Relaxed surfaces of CuHgTe2 (I-42d)

Miller indices refer to the conventional cell with roughly a = 6.2 Å, c = 12.4 Å. A slab's termination, or an adsorbate's site, needn't be the most stable one. Unless it was free, the lattice is the bulk crystal's, which may come from another functional.

A (103) slab (12 Cu, 12 Hg and 24 Te atoms), relaxed in r2SCAN:
48
Lattice="6.2226 0 0 0 22.3036 0 0 0 24.4755" pbc="T T F"
Te 5.549 9.184 7.372
Te 1.298 2.59 7.739
Te 4.801 13.629 8.07
Cu 5.936 11.479 8.259
Te 1.173 7.425 8.53
Te 4.237 18.256 8.506
Hg 3.145 4.156 8.837
Hg 5.833 16.089 8.947
Hg 3.339 9.157 9.224
Te 4.679 0.472 9.359
Te 1.813 11.562 9.62
Cu 2.297 1.308 9.697
Hg 5.77 20.107 9.798
Cu 0.076 2.408 10.004
Cu 3.277 13.586 10.092
Te 5.128 4.636 10.566
Te 1.85 15.656 10.556
Cu 0.192 6.856 10.797
Cu 3.172 17.85 10.825
Te 4.732 8.584 11.637
Te 1.596 19.772 11.587
Hg 0.149 10.875 11.752
Hg 3.271 22.106 11.755
Te 1.391 2.01 12.175
Te 4.502 13.017 12.301
Hg 3.26 4.153 12.723
Hg 0.159 15.225 12.721
Te 1.621 6.443 12.838
Te 4.707 17.559 12.888
Cu 3.303 8.171 13.679
Cu 0.061 19.482 13.65
Te 2.017 10.391 13.91
Te 4.962 21.675 13.919
Cu 0.166 1.442 14.384
Cu 3.187 12.62 14.472
Hg 2.659 17.224 14.678
Cu 5.408 13.719 14.779
Te 4.924 3.465 14.856
Te 1.567 14.556 15.117
Hg 0.228 5.871 15.251
Hg 2.722 21.242 15.528
Hg 0.034 10.872 15.639
Te 4.284 7.602 15.945
Te 1.125 19.075 15.969
Cu 2.825 3.549 16.216
Te 1.69 1.398 16.405
Te 4.409 12.438 16.736
Te 2.438 5.843 17.103

A (103) slab (6 Cu, 6 Hg and 12 Te atoms), relaxed in r2SCAN with the first 8 atoms held:
24
Lattice="6.2226 0 0 -3.1113 11.1518 0 0 0 23.9127" pbc="T T F"
Cu 0 7.613 10.535
Te -1.305 9.75 10.961
Cu 3.111 0.735 11.386
Te 1.556 2.662 11.949
Hg 3.111 5.009 12.238
Te 1.305 7.146 12.663
Hg 3.111 9.283 13.089
Te 4.667 0.478 13.378
Te 1.788 3.494 7.38
Te 1.185 7.672 8.221
Cu 2.555 5.599 8.449
Cu 3.812 3.49 8.817
Te 4.323 1.047 9.143
Hg 2.811 9.514 9.275
Hg 0.126 3.021 9.601
Te 4.598 5.656 9.945
Cu 0.021 2.464 14.023
Te -1.293 4.676 14.37
Cu -0.042 6.885 14.817
Hg 2.793 0.857 15.225
Te -1.949 8.469 15.617
Hg 2.552 4.572 15.906
Te 0.987 2.344 16.467
Te 1.93 7.249 16.573

A (116) slab (12 Cu, 12 Hg and 24 Te atoms), relaxed in r2SCAN with the first 16 atoms held:
48
Lattice="8.8001 0 0 0 14.5425 0 0 0 24.028" pbc="T T F"
Cu 0 5.122 10.823
Hg 4.4 5.122 10.823
Cu 2.2 12.393 10.823
Hg 6.6 12.393 10.823
Te 6.423 0.648 11.21
Te 4.577 7.92 11.21
Te 2.377 0.327 11.359
Te 8.623 7.598 11.359
Hg 0 1.128 12.669
Cu 4.4 1.128 12.669
Hg 2.2 8.399 12.669
Cu 6.6 8.399 12.669
Te 0.177 3.926 13.056
Te 2.023 11.197 13.056
Te 4.223 3.604 13.205
Te 6.777 10.875 13.205
Te 4.553 1.515 7.203
Te 6.447 8.787 7.203
Te 8.654 1.066 7.403
Te 2.346 8.338 7.403
Hg 6.579 6.28 8.022
Hg 4.421 13.551 8.022
Hg 2.193 1.657 8.823
Cu 6.603 1.699 8.798
Hg 0.007 8.928 8.823
Cu 4.397 8.97 8.798
Cu 3.191 6.815 9.161
Cu 7.809 14.087 9.161
Te 1.981 4.613 9.33
Te 0.219 11.885 9.33
Te 6.78 4.133 9.601
Te 4.221 11.405 9.601
Cu 2.151 4.259 14.595
Hg 6.597 4.306 14.597
Cu 0.049 11.531 14.595
Hg 4.403 11.577 14.597
Te 6.311 7.207 14.94
Te 4.689 14.478 14.94
Te 2.307 6.786 15.001
Te 8.693 14.057 15.001
Hg 2.248 0.858 15.799
Cu 6.808 0.947 15.811
Hg 8.752 8.129 15.799
Cu 4.192 8.218 15.811
Te 1.445 3.282 16.869
Te 0.755 10.553 16.869
Te 7.435 3.024 17.004
Te 3.565 10.296 17.004

A (101) slab (12 Cu, 12 Hg and 24 Te atoms), relaxed in r2SCAN with the first 20 atoms held:
48
Lattice="7.5234 0 0 -2.3766 11.3311 0 0 0 29.9749" pbc="T T F"
Hg 3.762 5.126 11.757
Hg -1.188 10.791 11.757
Te -0.153 1.778 12.674
Te 2.421 7.444 12.674
Cu 4.95 1.169 13.143
Cu 0 6.834 13.143
Te 3.609 3.211 13.836
Te -1.341 8.877 13.836
Cu 1.188 2.877 14.529
Cu 3.762 8.543 14.529
Te 0.054 5.101 14.999
Te 2.628 10.767 14.999
Hg 4.95 4.586 15.915
Hg 0 10.252 15.915
Te 1.243 1.419 16.608
Te 3.816 7.085 16.608
Hg 6.138 0.629 17.301
Hg 1.188 6.295 17.301
Te 4.797 2.947 18.217
Te -0.153 8.612 18.217
Te 0.433 11.222 7.13
Te 4.086 5.642 7.575
Te 0.911 8.544 7.851
Te 6.35 1.985 7.982
Cu 0.522 0.197 8.085
Cu 3.317 7.97 8.228
Cu 3.931 1.518 8.772
Cu 5.432 7.136 9.112
Te 2.863 3.841 9.295
Te 4.94 9.572 9.517
Hg -0.457 3.269 10.27
Hg 2.048 9.05 10.452
Te -1.063 5.894 11.035
Te 3.771 0.368 11.056
Cu 2.379 2.336 18.697
Cu 4.955 7.987 18.703
Te 0.976 4.368 19.41
Te 3.556 10.028 19.402
Cu 6.093 3.902 20.225
Cu 1.147 9.58 20.213
Te 2.229 0.474 20.465
Te 4.805 6.131 20.479
Hg 6.962 0.584 21.103
Hg 2.016 6.262 21.101
Hg 3.938 1.865 21.919
Hg -1.012 7.538 21.92
Te 6.321 2.806 22.593
Te 1.371 8.492 22.581

A (110) slab (6 Cu, 6 Hg and 12 Te atoms), relaxed in r2SCAN:
24
Lattice="7.5234 0 0 -2.3766 7.1381 0 0 0 25.6145" pbc="T T F"
Te -1.203 6.114 6.935
Te 3.932 2.875 7.284
Hg 3.465 0.233 7.822
Cu 6.15 3.83 7.894
Hg -2.307 6.993 9.333
Te 0.235 2.73 9.425
Cu 2.682 3.495 9.379
Te 2.577 6.018 9.766
Te 3.75 2.497 11.489
Cu 1.386 7.095 11.731
Hg -1.118 3.516 11.763
Te -1.05 6.355 11.861
Te 2.712 6.355 13.754
Hg 2.644 3.516 13.852
Cu 5.147 7.095 13.884
Te -0.012 2.497 14.125
Te -1.185 6.018 15.848
Te 3.997 2.73 16.189
Cu -1.08 3.495 16.236
Hg 1.455 6.993 16.281
Cu 2.388 3.83 17.72
Hg 7.227 0.233 17.793
Te 0.17 2.875 18.33
Te 2.558 6.114 18.679

A (114) slab (10 Cu, 10 Hg and 20 Te atoms), relaxed in r2SCAN with the first 16 atoms held:
40
Lattice="8.8001 0 0 4.4001 10.709 0 0 0 25.7451" pbc="T T F"
Te 10.823 6.369 10.891
Hg 2.2 3.547 10.992
Cu 6.6 3.547 10.992
Te 6.777 6.078 11.093
Te 4.577 9.916 12.145
Hg 4.4 7.093 12.246
Cu 8.8 7.093 12.246
Te 8.623 9.625 12.347
Te 6.423 2.754 13.398
Cu 6.6 10.64 13.499
Hg 11 10.64 13.499
Te 2.377 2.463 13.6
Te 8.977 6.3 14.652
Cu 4.4 3.478 14.753
Hg 8.8 3.478 14.753
Te 4.223 6.009 14.854
Te 8.978 6.638 6.914
Te 4.303 6.175 7.173
Hg 8.794 4.282 8.069
Te 6.443 10.062 8.205
Cu 11.085 7.116 8.406
Hg 6.571 7.278 8.448
Te 11.224 9.621 8.543
Cu 3.42 4.938 9.105
Te 4.623 2.785 9.602
Hg 8.779 10.374 9.614
Cu 4.466 10.525 9.684
Te 8.619 2.373 9.922
Te 6.498 9.728 15.878
Hg 6.587 6.803 16.119
Cu 10.957 6.934 16.108
Te 11.213 9.506 16.107
Cu 8.826 0.13 16.632
Hg 4.465 0.156 16.714
Te 4.713 2.879 17.265
Te 8.735 2.438 17.456
Hg 2.253 3.959 17.877
Cu 6.858 4.032 17.883
Te 10.241 6.511 18.561
Te 7.446 6.269 18.771
